Relaxed point defects in In3Ga3Au2O12Ag4 (C2/m)

Each is one defect in a periodic cell, named by the atoms that it adds and removes. Nearby atoms may have rearranged, and its site needn't be the most stable one. Unless it was free, the lattice is the bulk crystal's, which may come from another functional.

One In vacancy (Ag20Au10Ga15In14O60, charge -2, atomic moments summing to 1 μB), loosely relaxed in r2SCAN:
119
Lattice="8.1344 7.8463 0.0007 8.1344 -7.8463 0.0007 -0.001 0 -12.5349" pbc="T T T"
In 5.442 -3.019 -12.519
In 13.574 -1.594 -12.513
In 8.027 -1.513 -12.533
In 13.573 1.586 -12.515
In 5.442 3.015 -12.522
O 7.241 -6.292 -11.389
O 9.971 -4.747 -11.429
O 7.253 -3.171 -11.373
O 12.646 -3.155 -11.363
O 9.95 -1.59 -11.424
O 1.819 -0.003 -11.4
O 12.635 -0.005 -11.36
O 9.948 1.582 -11.425
O 12.647 3.145 -11.364
O 7.251 3.161 -11.373
O 9.969 4.739 -11.429
O 7.241 6.284 -11.388
O 4.482 -1.637 -11.28
O 7.347 -0.005 -11.286
O 4.485 1.625 -11.284
Ag 7.233 -6.274 -9.313
Ag 9.962 -4.728 -9.338
Au 12.63 -3.152 -9.318
Ag 7.227 -3.131 -9.308
Au 4.486 -1.6 -9.302
Ag 9.931 -1.574 -9.333
Ag 1.841 -0.002 -9.324
Ag 7.272 -0.001 -9.292
Au 12.63 -0.002 -9.31
Au 4.486 1.594 -9.305
Ag 9.932 1.571 -9.335
Ag 7.227 3.127 -9.309
Au 12.629 3.145 -9.319
Ag 9.961 4.722 -9.339
Ag 7.234 6.272 -9.312
O 7.226 -6.276 -7.213
O 9.945 -4.707 -7.211
O 7.229 -3.139 -7.207
O 12.633 -3.133 -7.248
O 4.499 -1.575 -7.229
O 9.951 -1.572 -7.207
O 1.803 0 -7.21
O 7.225 0.001 -7.204
O 12.633 0.001 -7.245
O 4.497 1.579 -7.232
O 9.951 1.572 -7.209
O 7.23 3.142 -7.208
O 12.633 3.135 -7.248
O 9.946 4.708 -7.21
O 7.226 6.277 -7.212
Ga 8.13 -4.706 -6.264
Ga 5.442 -3.135 -6.261
Ga 10.813 -3.14 -6.275
Ga 2.682 -1.568 -6.277
Ga 8.128 -1.568 -6.264
Ga 13.58 -1.572 -6.262
Ga 5.436 0 -6.264
Ga 10.814 0 -6.276
Ga 16.266 0 -6.266
Ga 2.682 1.567 -6.278
Ga 8.128 1.569 -6.265
Ga 13.579 1.573 -6.263
Ga 5.443 3.135 -6.262
Ga 10.813 3.14 -6.275
Ga 8.131 4.707 -6.264
O 9.029 -6.274 -5.324
O 6.307 -4.708 -5.328
O 3.623 -3.15 -5.299
O 9.033 -3.137 -5.318
O 6.31 -1.569 -5.329
O 11.765 -1.569 -5.295
O 3.618 -0.001 -5.319
O 9.036 0 -5.328
O 14.444 0 -5.332
O 6.31 1.567 -5.332
O 11.764 1.566 -5.296
O 3.623 3.146 -5.299
O 9.033 3.136 -5.32
O 6.307 4.707 -5.327
O 9.029 6.273 -5.323
Ag 9.061 -6.278 -3.216
Ag 6.309 -4.684 -3.199
Au 3.627 -3.147 -3.231
Ag 9.031 -3.126 -3.21
Ag 6.323 -1.588 -3.224
Au 11.77 -1.567 -3.225
Au 3.577 0 -3.248
Ag 9.024 0 -3.226
Ag 14.447 -0.002 -3.211
Ag 6.324 1.59 -3.228
Au 11.77 1.566 -3.226
Au 3.627 3.147 -3.231
Ag 9.031 3.125 -3.211
Ag 6.311 4.682 -3.198
Ag 9.06 6.272 -3.215
O 3.559 -0.002 -1.268
O 3.627 -3.167 -1.192
O 6.351 -1.632 -1.22
O 11.773 -1.562 -1.174
O 9.049 -0.004 -1.161
O 6.352 1.635 -1.224
O 11.774 1.558 -1.175
O 3.625 3.164 -1.193
O 9.059 -6.268 -1.137
O 6.303 -4.696 -1.105
O 9.031 -3.111 -1.136
O 14.454 -0.003 -1.114
O 9.031 3.107 -1.136
O 6.303 4.693 -1.105
O 9.059 6.262 -1.136
In 8.149 -4.704 -0.009
In 10.829 -3.152 -0.013
In 2.819 -1.512 -0.021
In 0.037 -0.004 -0.01
In 10.807 -0.002 -0.011
In 2.818 1.506 -0.023
In 8.026 1.505 -0.001
In 10.827 3.146 -0.014
In 8.147 4.697 -0.009

One interstitial O atom (Ag20Au10Ga15In15O61, charge -2), loosely relaxed in r2SCAN:
121
Lattice="8.1344 7.8463 0.0007 8.1344 -7.8463 0.0007 -0.001 0 -12.5349" pbc="T T T"
In 8.105 -1.574 -12.164
In 5.55 -3.061 -12.116
In 5.544 -0.078 -12.126
O 7.252 -6.327 -11.47
O 10.038 -4.787 -11.502
O 1.777 -0.009 -11.517
O 10.037 1.649 -11.494
O 7.249 3.188 -11.467
O 9.911 4.718 -11.511
O 12.65 -3.15 -11.399
O 10.061 -1.57 -11.356
O 12.652 0.014 -11.397
O 7.213 6.277 -11.449
O 7.535 -3.512 -11.346
O 4.121 -1.566 -11.335
O 7.525 0.365 -11.348
O 4.518 1.588 -11.312
O 12.654 3.119 -11.308
O 6.375 -1.575 -10.54
Ag 7.248 -6.253 -9.379
Ag 9.924 -4.733 -9.39
Ag 1.822 -0.017 -9.402
Ag 9.925 1.594 -9.382
Ag 7.248 3.115 -9.377
Ag 9.955 4.729 -9.397
Ag 7.21 6.278 -9.371
Ag 7.333 -3.255 -9.255
Au 12.632 -3.148 -9.342
Au 4.294 -1.567 -9.269
Ag 10.005 -1.569 -9.27
Au 12.634 0.01 -9.339
Ag 7.324 0.112 -9.254
Au 4.488 1.592 -9.268
Au 12.621 3.119 -9.263
O 7.205 -6.263 -7.257
O 12.615 -3.134 -7.275
O 12.614 0 -7.272
O 7.207 3.127 -7.255
O 7.212 6.279 -7.276
O 9.932 -4.691 -7.236
O 4.478 -1.569 -7.188
O 9.921 -1.567 -7.172
O 1.805 0.013 -7.248
O 4.485 1.572 -7.218
O 9.931 1.554 -7.23
O 12.617 3.138 -7.214
O 9.939 4.697 -7.245
O 7.204 -3.127 -7.143
O 7.204 -0.009 -7.14
Ga 8.108 -4.695 -6.284
Ga 10.797 -3.139 -6.283
Ga 2.666 -1.568 -6.307
Ga 13.566 -1.568 -6.312
Ga 10.797 0.002 -6.279
Ga 16.251 0.009 -6.343
Ga 2.661 1.577 -6.307
Ga 8.109 1.559 -6.277
Ga 13.568 1.571 -6.285
Ga 5.434 3.14 -6.287
Ga 10.795 3.133 -6.301
Ga 8.116 4.702 -6.342
Ga 5.425 -3.128 -6.213
Ga 8.1 -1.568 -6.209
Ga 5.426 -0.009 -6.214
O 9.007 -6.272 -5.381
O 14.441 -0.004 -5.381
O 9.006 3.137 -5.376
O 6.305 4.715 -5.381
O 9.005 6.279 -5.395
O 6.293 -4.731 -5.308
O 3.59 -3.152 -5.283
O 9.032 -3.147 -5.297
O 11.77 -1.568 -5.314
O 3.591 0.015 -5.286
O 9.031 0.009 -5.291
O 6.292 1.595 -5.308
O 11.745 1.554 -5.314
O 3.611 3.157 -5.32
O 6.285 -1.569 -5.225
Ag 9.054 -6.303 -3.315
Au 11.77 -1.567 -3.252
Ag 14.423 0.006 -3.269
Au 11.761 1.559 -3.257
Au 3.629 3.151 -3.263
Ag 9.053 3.165 -3.309
Ag 6.289 4.702 -3.269
Ag 8.995 6.276 -3.322
Ag 6.264 -4.67 -3.183
Au 3.668 -3.147 -3.216
Ag 9.033 -3.083 -3.201
Ag 9.033 -0.054 -3.193
Au 3.665 0.008 -3.22
Ag 6.264 1.532 -3.182
Ag 6.302 -1.571 -3.024
O 9.101 -6.354 -1.262
O 9.101 3.213 -1.256
O 8.973 6.276 -1.261
O 3.764 -3.137 -1.173
O 11.759 -1.568 -1.198
O 3.762 -0.003 -1.176
O 14.423 0.008 -1.179
O 11.776 1.568 -1.211
O 3.644 3.141 -1.218
O 6.29 4.7 -1.178
O 6.271 -4.63 -1.092
O 9.031 -3.048 -1.134
O 9.03 -0.089 -1.125
O 6.271 1.492 -1.091
O 6.357 -1.571 -0.89
In 8.205 -4.781 -0.211
In 2.669 -1.573 -0.22
In 8.204 1.644 -0.203
In 16.253 -0.012 -0.06
In 2.773 1.513 -0.068
In 10.908 3.199 -0.062
In 8.121 4.719 -0.058
In 10.823 -3.15 -0.038
In 13.548 -1.569 -0.025
In 10.825 0.011 -0.033
In 13.58 1.605 -0.013
In 5.443 3.104 -0.012

One interstitial Ag atom (Ag21Au10Ga15In15O60, charge +1), loosely relaxed in r2SCAN:
121
Lattice="8.1344 7.8463 0.0007 8.1344 -7.8463 0.0007 -0.001 0 -12.5349" pbc="T T T"
In 13.607 -1.578 -12.516
In 5.465 -0.013 -12.531
In 13.604 1.569 -12.531
In 5.471 3.127 -12.527
O 7.275 -6.271 -11.393
O 9.996 -4.713 -11.435
O 12.664 -3.15 -11.367
O 7.275 -3.145 -11.402
O 4.534 -1.582 -11.373
O 9.998 -1.579 -11.435
O 1.861 -0.006 -11.429
O 7.277 -0.022 -11.398
O 12.662 -0.001 -11.371
O 4.528 1.554 -11.373
O 9.995 1.557 -11.43
O 7.274 3.128 -11.385
O 12.669 3.135 -11.372
O 9.993 4.698 -11.427
O 7.275 6.265 -11.367
Ag 7.285 4.852 -9.38
Ag 7.281 -5.738 -9.329
Ag 10.032 -4.693 -9.34
Ag 7.263 -3.057 -9.326
Au 12.617 -3.15 -9.319
Au 4.537 -1.58 -9.319
Ag 10.011 -1.584 -9.338
Ag 15.361 -0.461 -9.32
Ag 7.275 -0.303 -9.325
Ag 1.921 0.014 -9.341
Au 12.616 0.013 -9.321
Au 4.498 1.542 -9.321
Ag 10.035 1.542 -9.338
Ag 7.233 2.319 -9.321
Au 12.66 3.143 -9.319
Ag 10.103 4.693 -9.342
O 12.668 -3.145 -7.272
O 4.539 -1.576 -7.263
O 12.664 0.004 -7.271
O 4.534 1.554 -7.268
O 7.266 3.116 -7.254
O 12.674 3.14 -7.264
O 7.262 6.273 -7.278
O 7.271 -6.251 -7.248
O 9.995 -4.709 -7.232
O 7.272 -3.133 -7.241
O 9.993 -1.575 -7.229
O 1.858 -0.002 -7.242
O 7.271 -0.027 -7.242
O 9.992 1.561 -7.234
O 9.996 4.701 -7.248
Ga 8.176 -4.708 -6.277
Ga 5.487 -3.14 -6.276
Ga 10.86 -3.142 -6.29
Ga 2.721 -1.575 -6.295
Ga 8.174 -1.576 -6.275
Ga 13.63 -1.572 -6.299
Ga 0.042 -0.004 -6.289
Ga 5.486 -0.012 -6.28
Ga 10.858 -0.007 -6.288
Ga 2.723 1.566 -6.291
Ga 8.175 1.562 -6.279
Ga 13.625 1.575 -6.287
Ga 5.494 3.128 -6.291
Ga 10.856 3.132 -6.292
Ga 8.176 4.701 -6.294
O 6.354 -4.703 -5.351
O 14.494 0.003 -5.37
O 6.354 1.553 -5.357
O 9.075 3.136 -5.352
O 6.362 4.702 -5.37
O 9.07 6.27 -5.359
O 9.075 -6.284 -5.35
O 3.661 -3.143 -5.319
O 9.072 -3.144 -5.346
O 6.351 -1.577 -5.346
O 11.811 -1.574 -5.32
O 3.662 -0.008 -5.319
O 9.072 -0.003 -5.346
O 11.805 1.566 -5.319
O 3.676 3.133 -5.321
Ag 9.079 -6.29 -3.253
Au 3.658 -3.144 -3.256
Ag 9.081 -3.146 -3.252
Au 11.81 -1.577 -3.256
Au 3.658 -0.007 -3.256
Au 11.802 1.564 -3.257
Au 3.672 3.133 -3.258
Ag 9.082 3.137 -3.253
Ag 9.079 6.269 -3.256
Ag 6.336 -4.709 -3.239
Ag 6.334 -1.577 -3.235
Ag 9.079 -0.002 -3.25
Ag 14.471 -0.005 -3.241
Ag 6.336 1.555 -3.237
Ag 6.339 4.703 -3.243
O 9.066 -6.29 -1.169
O 3.665 -3.146 -1.195
O 9.071 -3.149 -1.172
O 11.814 -1.577 -1.194
O 3.667 -0.01 -1.195
O 9.066 -0.005 -1.167
O 11.807 1.564 -1.196
O 3.675 3.13 -1.197
O 9.07 3.132 -1.166
O 9.068 6.27 -1.166
O 6.346 -4.712 -1.14
O 6.346 -1.578 -1.136
O 14.48 -0.007 -1.127
O 6.345 1.556 -1.131
O 6.343 4.7 -1.131
In 10.876 -3.146 -0.052
In 10.874 -0.009 -0.054
In 2.736 1.563 -0.051
In 8.173 -4.715 -0.036
In 5.468 -3.147 -0.004
In 2.737 -1.578 -0.043
In 8.176 -1.583 -0.035
In 0.038 -0.008 -0.023
In 8.173 1.563 -0.026
In 10.874 3.128 -0.043
In 8.172 4.7 -0.036

One interstitial Ga atom (Ag20Au10Ga16In15O60, charge +3), loosely relaxed in r2SCAN:
121
Lattice="8.1344 7.8463 0.0007 8.1344 -7.8463 0.0007 -0.001 0 -12.5349" pbc="T T T"
In 8.136 -4.711 -12.497
In 5.448 -3.159 -12.491
In 10.828 -3.132 -12.528
In 8.129 -1.569 -12.5
In 13.546 -1.568 -12.495
In 5.447 0.021 -12.489
In 10.828 -0.006 -12.529
In 8.136 1.574 -12.497
In 13.561 1.56 -12.493
In 5.427 3.147 -12.494
O 1.914 -0.176 -11.52
O 10.049 4.884 -11.522
O 7.253 -6.297 -11.358
O 9.96 -4.738 -11.374
O 4.371 -1.57 -11.383
O 9.95 -1.569 -11.37
O 9.96 1.6 -11.375
O 7.253 3.16 -11.358
O 7.275 6.277 -11.379
O 7.218 -3.134 -11.334
O 12.636 -3.141 -11.329
O 7.219 -0.004 -11.334
O 12.636 0.003 -11.328
O 4.479 1.547 -11.342
O 12.613 3.161 -11.343
Ga 2.589 -1.571 -10.469
Ag 7.127 -6.235 -9.286
Ag 9.986 -4.576 -9.287
Ag 7.257 -3.134 -9.266
Au 12.638 -3.128 -9.274
Au 4.701 -1.571 -9.268
Ag 9.977 -1.57 -9.279
Ag 7.256 -0.005 -9.266
Au 12.637 -0.014 -9.273
Ag 1.59 0.461 -9.279
Ag 9.986 1.434 -9.288
Au 4.475 1.568 -9.286
Ag 7.125 3.098 -9.286
Au 12.61 3.136 -9.286
Ag 9.725 4.242 -9.279
Ag 7.247 6.277 -9.31
O 4.568 -1.567 -7.259
O 7.238 -6.268 -7.214
O 9.959 -4.693 -7.196
O 7.247 -3.138 -7.199
O 12.641 -3.134 -7.224
O 9.956 -1.569 -7.182
O 1.83 0.019 -7.228
O 7.247 -0.001 -7.2
O 12.641 -0.005 -7.224
O 4.513 1.583 -7.245
O 9.959 1.554 -7.198
O 7.238 3.13 -7.214
O 12.648 3.126 -7.245
O 9.963 4.689 -7.228
O 7.234 6.277 -7.246
Ga 8.131 -7.838 -6.279
Ga 2.687 -1.569 -6.324
Ga 13.586 -1.57 -6.258
Ga 2.696 1.589 -6.266
Ga 10.831 3.119 -6.267
Ga 8.131 4.7 -6.28
Ga 8.146 -4.71 -6.237
Ga 5.484 -3.155 -6.241
Ga 10.827 -3.13 -6.235
Ga 8.15 -1.57 -6.227
Ga 5.484 0.017 -6.241
Ga 10.827 -0.009 -6.236
Ga 8.146 1.57 -6.238
Ga 13.589 1.558 -6.247
Ga 5.454 3.149 -6.248
O 3.644 -3.126 -5.359
O 3.644 -0.013 -5.357
O 9.048 6.277 -5.397
O 9.047 -6.283 -5.321
O 6.323 -4.718 -5.315
O 9.037 -3.143 -5.293
O 6.321 -1.569 -5.313
O 11.772 -1.57 -5.27
O 9.038 0.003 -5.293
O 14.468 -0.008 -5.333
O 6.324 1.579 -5.316
O 11.773 1.571 -5.281
O 3.639 3.136 -5.281
O 9.048 3.143 -5.322
O 6.335 4.715 -5.334
Ag 8.88 6.276 -3.352
Au 3.688 -3.206 -3.333
Au 3.689 0.069 -3.331
Ag 9.057 -6.278 -3.219
Ag 6.34 -4.736 -3.197
Ag 9.047 -3.142 -3.196
Ag 6.323 -1.569 -3.193
Au 11.762 -1.57 -3.211
Ag 9.047 0 -3.196
Ag 14.402 0.004 -3.22
Ag 6.34 1.596 -3.198
Au 11.772 1.552 -3.222
Ag 9.056 3.139 -3.22
Au 3.637 3.155 -3.222
Ag 6.269 4.704 -3.22
O 3.715 -3.263 -1.267
O 3.714 0.125 -1.266
O 8.866 6.278 -1.272
O 11.766 1.55 -1.158
O 3.631 3.159 -1.158
O 9.056 -6.312 -1.104
O 6.325 -4.726 -1.085
O 9.015 -3.144 -1.102
O 6.271 -1.569 -1.068
O 11.748 -1.569 -1.15
O 9.014 0.008 -1.102
O 14.418 -0.004 -1.109
O 6.325 1.587 -1.085
O 9.054 3.175 -1.105
O 6.283 4.713 -1.109
In 2.691 -1.569 -0.781
In 16.231 0 -0.017
In 2.721 1.597 -0.024
In 10.854 3.112 -0.026
In 8.097 4.708 -0.02

One interstitial Ga atom (Ag20Au10Ga16In15O60, charge +1), loosely relaxed in r2SCAN:
121
Lattice="8.1344 7.8463 0.0007 8.1344 -7.8463 0.0007 -0.001 0 -12.5349" pbc="T T T"
In 8.132 -4.706 -12.5
In 5.435 -3.137 -12.497
In 8.131 -1.571 -12.503
In 13.548 -1.576 -12.508
In 0.008 0.002 -12.529
In 5.432 0.007 -12.498
In 8.141 1.57 -12.529
In 13.567 1.565 -12.499
In 5.414 3.149 -12.506
O 9.768 4.709 -11.588
O 7.329 3.313 -11.527
O 7.328 6.107 -11.526
O 7.234 -6.303 -11.356
O 9.959 -4.709 -11.381
O 7.229 -3.138 -11.351
O 9.958 -1.565 -11.381
O 1.817 -0.021 -11.402
O 7.235 0.028 -11.356
O 9.951 1.593 -11.402
O 12.648 -3.136 -11.343
O 4.489 -1.569 -11.34
O 12.635 -0.005 -11.335
O 4.501 1.577 -11.334
O 12.624 3.14 -11.338
Ga 8.178 4.71 -10.355
Ag 7.262 -6.188 -9.281
Ag 9.962 -4.696 -9.287
Ag 7.245 -3.137 -9.272
Au 12.632 -3.139 -9.28
Ag 9.962 -1.582 -9.287
Au 4.58 -1.522 -9.284
Ag 7.263 -0.088 -9.281
Ag 1.806 -0.008 -9.301
Au 12.57 0.031 -9.28
Au 4.424 1.531 -9.279
Ag 9.943 1.577 -9.301
Ag 6.918 2.745 -9.295
Au 12.712 3.092 -9.282
Ag 10.461 4.713 -9.294
Ag 6.916 6.672 -9.291
O 7.236 -6.265 -7.201
O 9.95 -4.706 -7.184
O 7.244 -3.139 -7.189
O 12.619 -3.139 -7.231
O 4.531 -1.563 -7.233
O 9.95 -1.574 -7.184
O 1.827 0.01 -7.203
O 7.236 -0.014 -7.201
O 12.617 0.011 -7.23
O 4.484 1.557 -7.231
O 9.962 1.556 -7.203
O 7.214 3.106 -7.195
O 12.665 3.129 -7.231
O 9.995 4.706 -7.174
O 7.213 6.307 -7.193
Ga 2.693 -1.572 -6.265
Ga 16.263 0.003 -6.262
Ga 2.679 1.566 -6.25
Ga 8.129 1.565 -6.263
Ga 10.828 3.138 -6.264
Ga 8.133 4.707 -6.334
Ga 8.14 -4.706 -6.235
Ga 5.469 -3.139 -6.233
Ga 10.819 -3.14 -6.247
Ga 8.14 -1.573 -6.235
Ga 13.581 -1.56 -6.248
Ga 5.452 -0.008 -6.234
Ga 10.813 0.001 -6.25
Ga 13.586 1.576 -6.234
Ga 5.447 3.128 -6.249
O 9.03 3.139 -5.371
O 6.316 4.707 -5.373
O 9.03 6.275 -5.371
O 9.033 -6.283 -5.305
O 6.325 -4.708 -5.303
O 3.665 -3.138 -5.28
O 9.041 -3.14 -5.292
O 6.325 -1.571 -5.303
O 11.765 -1.564 -5.277
O 3.632 -0.011 -5.281
O 9.033 0.003 -5.306
O 14.434 0.02 -5.312
O 6.302 1.549 -5.313
O 11.765 1.578 -5.28
O 3.631 3.131 -5.278
Ag 9.095 3.029 -3.333
Ag 6.183 4.707 -3.316
Ag 9.097 6.385 -3.333
Ag 9.035 -6.251 -3.21
Ag 6.313 -4.707 -3.191
Au 3.65 -3.139 -3.225
Ag 9.043 -3.139 -3.199
Ag 6.313 -1.569 -3.191
Au 11.746 -1.555 -3.217
Au 3.645 0.004 -3.223
Ag 9.036 -0.025 -3.211
Ag 14.43 0.01 -3.199
Ag 6.294 1.56 -3.199
Au 11.78 1.565 -3.221
Au 3.613 3.127 -3.219
O 9.101 3.01 -1.274
O 9.1 6.409 -1.275
O 3.627 -3.137 -1.154
O 11.748 -1.565 -1.155
O 3.646 0.018 -1.158
O 11.781 1.555 -1.157
O 3.614 3.137 -1.155
O 6.162 4.709 -1.239
O 9.022 -6.262 -1.12
O 6.311 -4.711 -1.086
O 9.02 -3.138 -1.113
O 6.309 -1.563 -1.087
O 9.023 -0.012 -1.12
O 14.453 -0.021 -1.084
O 6.316 1.593 -1.083
In 8.128 4.711 -0.659
In 10.826 -3.137 -0.002
In 2.706 -1.556 -0.033
In 10.829 -0.001 -0.004
In 2.693 1.573 -0.006
In 10.841 3.128 -0.032

One interstitial Ga atom (Ag20Au10Ga16In15O60, charge +2, atomic moments summing to 0.9 μB), loosely relaxed in r2SCAN:
121
Lattice="8.1344 7.8463 0.0007 8.1344 -7.8463 0.0007 -0.001 0 -12.5349" pbc="T T T"
In 8.13 -4.71 -12.505
In 5.431 -3.15 -12.491
In 10.831 -3.134 -12.532
In 8.126 -1.573 -12.509
In 13.55 -1.572 -12.497
In 5.429 0.011 -12.493
In 10.83 -0.005 -12.532
In 8.13 1.574 -12.509
In 13.557 1.565 -12.495
In 5.423 3.145 -12.494
O 1.91 -0.17 -11.566
O 10.045 4.879 -11.569
O 7.248 -6.297 -11.36
O 9.956 -4.733 -11.379
O 4.353 -1.569 -11.424
O 9.948 -1.57 -11.378
O 9.956 1.594 -11.382
O 7.249 3.159 -11.361
O 7.264 6.277 -11.386
O 7.215 -3.136 -11.344
O 12.633 -3.14 -11.327
O 7.217 -0.004 -11.348
O 12.633 0.001 -11.33
O 4.478 1.555 -11.341
O 12.611 3.153 -11.341
Ga 2.537 -1.571 -10.386
Ag 7.109 -6.228 -9.289
Ag 9.988 -4.559 -9.29
Ag 7.267 -3.135 -9.272
Au 12.643 -3.126 -9.274
Au 4.74 -1.567 -9.268
Ag 9.979 -1.57 -9.283
Ag 7.267 -0.003 -9.275
Au 12.645 -0.011 -9.276
Ag 1.56 0.51 -9.286
Ag 9.988 1.419 -9.292
Au 4.477 1.566 -9.285
Ag 7.107 3.089 -9.29
Au 12.61 3.143 -9.285
Ag 9.693 4.194 -9.288
Ag 7.244 6.277 -9.307
O 7.24 -6.266 -7.214
O 9.965 -4.692 -7.195
O 7.258 -3.138 -7.198
O 12.644 -3.134 -7.224
O 4.582 -1.568 -7.229
O 9.966 -1.57 -7.181
O 1.831 0.026 -7.209
O 7.258 -0.001 -7.2
O 12.644 -0.005 -7.225
O 4.519 1.582 -7.242
O 9.965 1.553 -7.197
O 7.24 3.128 -7.215
O 12.653 3.127 -7.242
O 9.965 4.682 -7.211
O 7.234 6.277 -7.231
Ga 2.695 -1.569 -6.33
Ga 13.597 -1.57 -6.254
Ga 0.008 0.007 -6.276
Ga 2.697 1.58 -6.263
Ga 10.832 3.128 -6.264
Ga 8.142 4.701 -6.278
Ga 8.15 -4.706 -6.238
Ga 5.486 -3.145 -6.24
Ga 10.833 -3.132 -6.236
Ga 8.158 -1.569 -6.228
Ga 5.486 0.007 -6.241
Ga 10.834 -0.007 -6.237
Ga 8.15 1.567 -6.24
Ga 13.593 1.565 -6.247
Ga 5.459 3.143 -6.247
O 3.65 -3.13 -5.35
O 9.053 6.277 -5.387
O 9.043 -6.271 -5.316
O 6.327 -4.713 -5.315
O 9.048 -3.141 -5.293
O 6.345 -1.569 -5.302
O 11.782 -1.57 -5.269
O 3.651 -0.008 -5.35
O 9.049 0.002 -5.295
O 14.47 -0.001 -5.33
O 6.328 1.574 -5.316
O 11.778 1.57 -5.28
O 3.644 3.138 -5.279
O 9.044 3.132 -5.318
O 6.336 4.708 -5.332
Au 3.681 -3.204 -3.328
Au 3.677 0.064 -3.327
Ag 8.892 6.276 -3.348
Ag 9.045 -6.268 -3.219
Ag 6.334 -4.723 -3.195
Ag 9.048 -3.14 -3.198
Ag 6.325 -1.569 -3.188
Au 11.766 -1.571 -3.21
Ag 9.05 0 -3.199
Ag 14.411 0.01 -3.216
Ag 6.332 1.586 -3.196
Au 11.766 1.557 -3.219
Au 3.631 3.15 -3.218
Ag 9.045 3.129 -3.221
Ag 6.276 4.697 -3.217
O 3.706 -3.253 -1.276
O 3.704 0.115 -1.275
O 8.878 6.278 -1.283
O 11.762 1.552 -1.155
O 3.628 3.155 -1.155
O 9.041 -6.295 -1.115
O 6.317 -4.717 -1.083
O 9.02 -3.144 -1.107
O 6.28 -1.569 -1.074
O 11.753 -1.569 -1.15
O 9.017 0.004 -1.107
O 14.418 0 -1.105
O 6.315 1.58 -1.084
O 9.042 3.159 -1.117
O 6.284 4.707 -1.107
In 2.695 -1.57 -0.698
In 16.241 -0.004 -0.022
In 2.712 1.585 -0.028
In 10.847 3.123 -0.03
In 8.106 4.712 -0.023

One interstitial Au atom (Ag20Au11Ga15In15O60, charge +1), loosely relaxed in r2SCAN:
121
Lattice="8.1344 7.8463 0.0007 8.1344 -7.8463 0.0007 -0.001 0 -12.5349" pbc="T T T"
In 5.467 -3.139 -12.507
In 13.601 -1.567 -12.493
In 0.038 0.001 -12.53
In 5.468 -0.003 -12.501
In 13.603 1.571 -12.502
In 5.467 3.136 -12.496
In 8.165 4.708 -12.53
O 7.275 -6.26 -11.369
O 9.994 -4.705 -11.405
O 7.277 -3.141 -11.376
O 9.996 -1.57 -11.405
O 1.862 0.004 -11.404
O 7.277 -0.018 -11.371
O 9.995 1.563 -11.404
O 7.27 3.135 -11.354
O 7.271 6.28 -11.351
O 12.661 -3.139 -11.337
O 4.535 -1.574 -11.347
O 12.667 0.007 -11.34
O 4.531 1.562 -11.342
O 12.67 3.142 -11.346
O 9.994 4.707 -11.345
Ag 7.227 4.708 -9.374
Ag 7.254 -5.859 -9.297
Ag 10.009 -4.701 -9.307
Ag 7.269 -3.137 -9.298
Au 12.584 -3.14 -9.29
Au 4.532 -1.58 -9.29
Ag 10.012 -1.574 -9.307
Ag 15.405 -0.597 -9.285
Ag 7.251 -0.416 -9.297
Ag 1.931 0.02 -9.307
Au 12.64 0.017 -9.289
Au 4.495 1.551 -9.291
Ag 10.068 1.55 -9.307
Ag 7.272 2.17 -9.289
Au 12.668 3.153 -9.288
Au 10.016 4.71 -9.313
O 10 4.711 -7.267
O 7.268 -6.243 -7.212
O 9.994 -4.704 -7.198
O 7.271 -3.135 -7.21
O 12.661 -3.136 -7.244
O 4.537 -1.571 -7.23
O 9.994 -1.568 -7.197
O 1.862 0.009 -7.199
O 7.268 -0.028 -7.212
O 12.668 0.013 -7.236
O 4.535 1.562 -7.238
O 9.997 1.566 -7.198
O 7.26 3.128 -7.23
O 12.672 3.145 -7.229
O 7.26 6.294 -7.228
Ga 10.859 -3.136 -6.258
Ga 2.73 -1.554 -6.262
Ga 13.625 -1.562 -6.265
Ga 0.041 0.003 -6.253
Ga 10.858 -0.002 -6.255
Ga 2.724 1.576 -6.257
Ga 8.176 1.572 -6.253
Ga 5.491 3.135 -6.267
Ga 10.865 3.128 -6.261
Ga 8.156 4.711 -6.274
Ga 8.174 -4.701 -6.245
Ga 5.483 -3.136 -6.248
Ga 8.174 -1.571 -6.244
Ga 5.488 -0.006 -6.249
Ga 13.622 1.579 -6.248
O 9.071 -6.278 -5.317
O 6.349 -4.695 -5.318
O 3.643 -3.136 -5.296
O 9.073 -3.136 -5.317
O 6.349 -1.577 -5.318
O 11.81 -1.567 -5.288
O 3.67 0.004 -5.283
O 9.071 0.007 -5.317
O 14.492 0.013 -5.33
O 6.359 1.561 -5.331
O 11.804 1.57 -5.281
O 3.676 3.14 -5.29
O 9.082 3.163 -5.339
O 6.353 4.709 -5.34
O 9.082 6.257 -5.338
Ag 9.076 -6.283 -3.226
Ag 6.332 -4.7 -3.209
Au 3.645 -3.138 -3.225
Ag 9.082 -3.137 -3.228
Ag 6.332 -1.575 -3.209
Au 11.806 -1.568 -3.227
Au 3.661 0 -3.223
Ag 9.076 0.007 -3.225
Ag 14.472 0.007 -3.21
Ag 6.339 1.563 -3.213
Au 11.796 1.572 -3.221
Au 3.673 3.141 -3.228
Ag 9.088 3.156 -3.229
Ag 6.335 4.709 -3.216
Ag 9.086 6.262 -3.228
O 3.654 -3.139 -1.156
O 11.811 -1.571 -1.168
O 3.669 0 -1.164
O 11.805 1.571 -1.164
O 3.675 3.139 -1.168
O 9.068 -6.283 -1.143
O 6.344 -4.705 -1.111
O 9.072 -3.139 -1.147
O 6.344 -1.572 -1.109
O 9.068 0.005 -1.14
O 14.482 0.002 -1.102
O 6.346 1.567 -1.105
O 9.076 3.151 -1.128
O 6.342 4.708 -1.103
O 9.075 6.266 -1.127
In 8.176 -4.707 -0.01
In 10.874 -3.138 -0.021
In 2.741 -1.566 -0.006
In 8.177 -1.576 -0.007
In 10.878 -0.005 -0.022
In 2.738 1.574 -0.021
In 8.172 1.571 0.002
In 10.876 3.134 -0.003
